Relaxed crystal structures

LiCuH2 (R-3m), relaxed in r2SCAN:
{"group": "R-3m", "cell": {"a": 2.915, "c": 14.423}, "sites": [["Cu", "3a", 0, 0, 0], ["Li", "3b", 0, 0, 0.5], ["H", "6c", 0, 0, 0.1054]]}
